Relaxed structures: P-3m1 HfSe2(0001) on I41/amd TiO2(101)

6 cells of HfSe2(0001) on 4 of TiO2(101), with [11-20] along [010]; the film is strained by +5.0% and +0.8% in the plane and −1.9% along its normal. The learned potential PET-MAD placed the film on the substrate, for up to three pairs of terminations. DFT then relaxed up to 6 Å on each side of the interface, with the rest of the substrate held and the rest of the film rigid, and the same atoms of each slab alone.

The interface (24 Hf, 96 O, 48 Se and 48 Ti atoms), relaxed in r2SCAN+rVV10:
216
Lattice="3.7853 0 0 0 20.4832 0 0 0 57.6" pbc="T T F"
O 3.781 0.949 6.923
O 1.888 6.07 6.923
O 3.781 11.191 6.923
O 1.888 16.312 6.923
O 1.89 3.062 7.556
O 3.783 8.183 7.556
O 1.89 13.304 7.556
O 3.783 18.425 7.556
Ti 3.782 2.561 7.777
Ti 1.889 7.681 7.777
Ti 3.782 12.802 7.777
Ti 1.889 17.923 7.777
O 3.782 4.516 8.327
Ti 1.884 4.893 8.345
O 1.89 9.637 8.327
Ti 3.777 10.013 8.345
O 3.782 14.757 8.327
Ti 1.884 15.134 8.345
O 1.89 19.878 8.327
Ti 3.777 20.255 8.345
O 3.784 1.625 9.286
O 1.891 6.746 9.286
O 3.784 11.867 9.286
O 1.891 16.988 9.286
O 1.891 4.502 10.384
O 3.784 9.622 10.384
O 1.891 14.743 10.384
O 3.784 19.864 10.384
Ti 0.004 1.138 11.181
Ti 1.897 6.258 11.181
Ti 0.004 11.379 11.181
Ti 1.897 16.5 11.181
O 1.893 1.54 11.307
O 0 6.661 11.307
O 1.893 11.782 11.307
O 0 16.902 11.307
O 0 3.019 11.862
O 1.893 8.14 11.862
O 0 13.26 11.862
O 1.893 18.381 11.862
Ti 1.893 3.386 12.008
Ti 0 8.506 12.008
Ti 1.893 13.627 12.008
Ti 0 18.748 12.008
O 0 0.109 12.742
O 1.893 5.229 12.742
O 0 10.35 12.742
O 1.893 15.471 12.742
O 1.893 3.053 13.913
O 0 8.174 13.913
O 1.893 13.295 13.913
O 0 18.415 13.913
Ti 1.893 4.897 14.646
Ti 0 10.018 14.646
Ti 1.893 15.138 14.646
Ti 0 20.259 14.646
O 1.893 0.143 14.792
O 0 5.264 14.792
O 1.893 10.385 14.792
O 0 15.505 14.792
O 0 1.62 15.38
O 1.893 6.74 15.38
O 0 11.861 15.38
O 1.893 16.982 15.38
Ti 1.893 1.986 15.526
Ti 0 7.107 15.526
Ti 1.893 12.228 15.526
Ti 0 17.349 15.526
O 1.893 3.83 16.259
O 0 8.951 16.259
O 1.893 14.072 16.259
O 0 19.193 16.259
O 1.893 1.654 17.43
O 0 6.775 17.43
O 1.893 11.896 17.43
O 0 17.016 17.43
Ti 1.893 3.498 18.164
Ti 0 8.619 18.164
Ti 1.893 13.739 18.164
Ti 0 18.86 18.164
O 0 3.865 18.31
O 1.893 8.985 18.31
O 0 14.106 18.31
O 1.893 19.227 18.31
O 0 0.221 18.897
O 1.893 5.341 18.897
O 0 10.462 18.897
O 1.893 15.583 18.897
Ti 1.893 0.588 19.043
Ti 0 5.708 19.043
Ti 1.893 10.829 19.043
Ti 0 15.95 19.043
O 1.893 2.431 19.776
O 0 7.552 19.776
O 1.893 12.673 19.776
O 0 17.794 19.776
O 1.893 0.255 20.948
O 0 5.376 20.948
O 1.893 10.497 20.948
O 0 15.617 20.948
Ti 1.893 2.099 21.681
Ti 0 7.219 21.681
Ti 1.893 12.34 21.681
Ti 0 17.461 21.681
O 0 2.45 21.801
O 1.892 7.577 21.807
O 3.785 12.698 21.806
O 1.892 17.817 21.808
O 1.892 3.937 22.375
O 3.785 9.056 22.4
O 1.892 14.179 22.393
O 3.785 19.301 22.389
Ti 3.784 4.335 22.498
Ti 1.892 9.463 22.525
Ti 3.784 14.582 22.514
Ti 1.891 19.707 22.509
O 1.892 0.986 23.307
O 3.784 6.104 23.297
O 1.891 11.227 23.301
O 3.784 16.344 23.305
O 0 3.855 24.378
O 1.891 8.985 24.428
O 3.784 14.097 24.413
O 1.892 19.228 24.404
Ti 1.892 0.609 25.332
Ti 0 5.767 25.3
O 1.892 6.139 25.35
Ti 1.888 10.869 25.324
O 3.783 11.244 25.345
Ti 0 15.968 25.321
O 0 0.984 25.372
O 1.891 16.339 25.372
Ti 0 2.952 25.902
Ti 3.783 13.183 25.947
Ti 1.892 18.299 25.921
Ti 1.892 8.085 25.978
O 1.892 2.442 26.112
O 3.784 7.57 26.139
O 1.89 12.682 26.145
O 3.784 17.799 26.085
O 0.001 4.574 26.716
O 1.89 9.723 26.772
O 3.782 14.804 26.766
O 1.892 19.908 26.764
Se 3.767 11.339 29.223
Se 1.872 7.775 29.325
Se 1.875 14.736 29.353
Se 3.764 18.145 29.4
Se 1.869 1.09 29.491
Se 3.762 4.387 29.571
Hf 1.874 10.153 30.715
Hf 3.768 13.57 30.835
Hf 3.764 6.693 30.916
Hf 1.872 16.955 30.89
Hf 3.762 20.377 30.958
Hf 1.869 3.292 31.086
Se 3.766 9.052 32.266
Se 1.874 12.359 32.304
Se 3.765 15.789 32.393
Se 1.87 19.187 32.44
Se 1.871 5.638 32.485
Se 3.762 2.098 32.561
Se 1.87 0.973 35.523
Se 3.763 4.387 35.523
Se 1.87 7.801 35.523
Se 3.763 11.214 35.523
Se 1.87 14.628 35.523
Se 3.763 18.042 35.523
Hf 1.872 3.237 37.03
Hf 3.764 6.65 37.03
Hf 1.872 10.064 37.03
Hf 3.764 13.478 37.03
Hf 1.872 16.892 37.03
Hf 3.764 20.306 37.03
Se 3.763 2.082 38.534
Se 1.871 5.495 38.534
Se 3.763 8.909 38.534
Se 1.871 12.323 38.534
Se 3.763 15.737 38.534
Se 1.871 19.151 38.534
Se 1.87 0.973 41.596
Se 3.763 4.387 41.596
Se 1.87 7.801 41.596
Se 3.763 11.214 41.596
Se 1.87 14.628 41.596
Se 3.763 18.042 41.596
Hf 1.872 3.237 43.103
Hf 3.764 6.65 43.103
Hf 1.872 10.064 43.103
Hf 3.764 13.478 43.103
Hf 1.872 16.892 43.103
Hf 3.764 20.306 43.103
Se 3.763 2.082 44.606
Se 1.871 5.495 44.606
Se 3.763 8.909 44.606
Se 1.871 12.323 44.606
Se 3.763 15.737 44.606
Se 1.871 19.151 44.606
Se 1.86 0.927 47.704
Se 3.753 4.34 47.704
Se 1.86 7.754 47.704
Se 3.753 11.168 47.704
Se 1.86 14.582 47.704
Se 3.753 17.996 47.704
Hf 1.859 3.18 49.206
Hf 3.752 6.594 49.206
Hf 1.859 10.008 49.206
Hf 3.752 13.422 49.206
Hf 1.859 16.836 49.206
Hf 3.752 20.25 49.206
Se 3.755 2.025 50.708
Se 1.863 5.439 50.708
Se 3.755 8.853 50.708
Se 1.863 12.267 50.708
Se 3.755 15.681 50.708
Se 1.863 19.095 50.708

The strained slab of P-3m1 HfSe2(0001) alone (24 Hf and 48 Se atoms), relaxed in r2SCAN+rVV10:
72
Lattice="3.7853 0 0 0 20.4832 0 0 0 34.56" pbc="T T F"
Se 1.863 1.038 6.619
Se 3.755 4.452 6.619
Se 1.863 7.866 6.618
Se 3.756 11.279 6.619
Se 1.863 14.692 6.62
Se 3.756 18.106 6.62
Hf 1.862 3.298 8.13
Hf 3.756 6.712 8.13
Hf 1.862 10.126 8.13
Hf 3.756 13.539 8.132
Hf 1.863 16.953 8.131
Hf 3.756 20.367 8.13
Se 3.755 2.148 9.641
Se 1.863 5.562 9.641
Se 3.756 8.975 9.642
Se 1.863 12.389 9.643
Se 3.756 15.803 9.643
Se 1.863 19.217 9.641
Se 1.865 0.981 12.74
Se 3.758 4.395 12.74
Se 1.865 7.809 12.74
Se 3.758 11.223 12.74
Se 1.865 14.637 12.74
Se 3.758 18.051 12.74
Hf 1.866 3.245 14.247
Hf 3.759 6.659 14.247
Hf 1.866 10.073 14.247
Hf 3.759 13.487 14.247
Hf 1.866 16.901 14.247
Hf 3.759 20.315 14.247
Se 3.758 2.09 15.751
Se 1.866 5.504 15.751
Se 3.758 8.918 15.751
Se 1.866 12.332 15.751
Se 3.758 15.746 15.751
Se 1.866 19.16 15.751
Se 1.865 0.981 18.812
Se 3.758 4.395 18.812
Se 1.865 7.809 18.812
Se 3.758 11.223 18.812
Se 1.865 14.637 18.812
Se 3.758 18.051 18.812
Hf 1.866 3.245 20.319
Hf 3.759 6.659 20.319
Hf 1.866 10.073 20.319
Hf 3.759 13.487 20.319
Hf 1.866 16.901 20.319
Hf 3.759 20.315 20.319
Se 3.758 2.09 21.823
Se 1.866 5.504 21.823
Se 3.758 8.918 21.823
Se 1.866 12.332 21.823
Se 3.758 15.746 21.823
Se 1.866 19.16 21.823
Se 1.855 0.935 24.921
Se 3.748 4.349 24.921
Se 1.855 7.763 24.921
Se 3.748 11.177 24.921
Se 1.855 14.591 24.921
Se 3.748 18.005 24.921
Hf 1.854 3.189 26.423
Hf 3.747 6.603 26.423
Hf 1.854 10.017 26.423
Hf 3.747 13.431 26.423
Hf 1.854 16.845 26.423
Hf 3.747 20.258 26.423
Se 3.75 2.034 27.925
Se 1.858 5.448 27.925
Se 3.75 8.862 27.925
Se 1.858 12.276 27.925
Se 3.75 15.69 27.925
Se 1.858 19.103 27.925
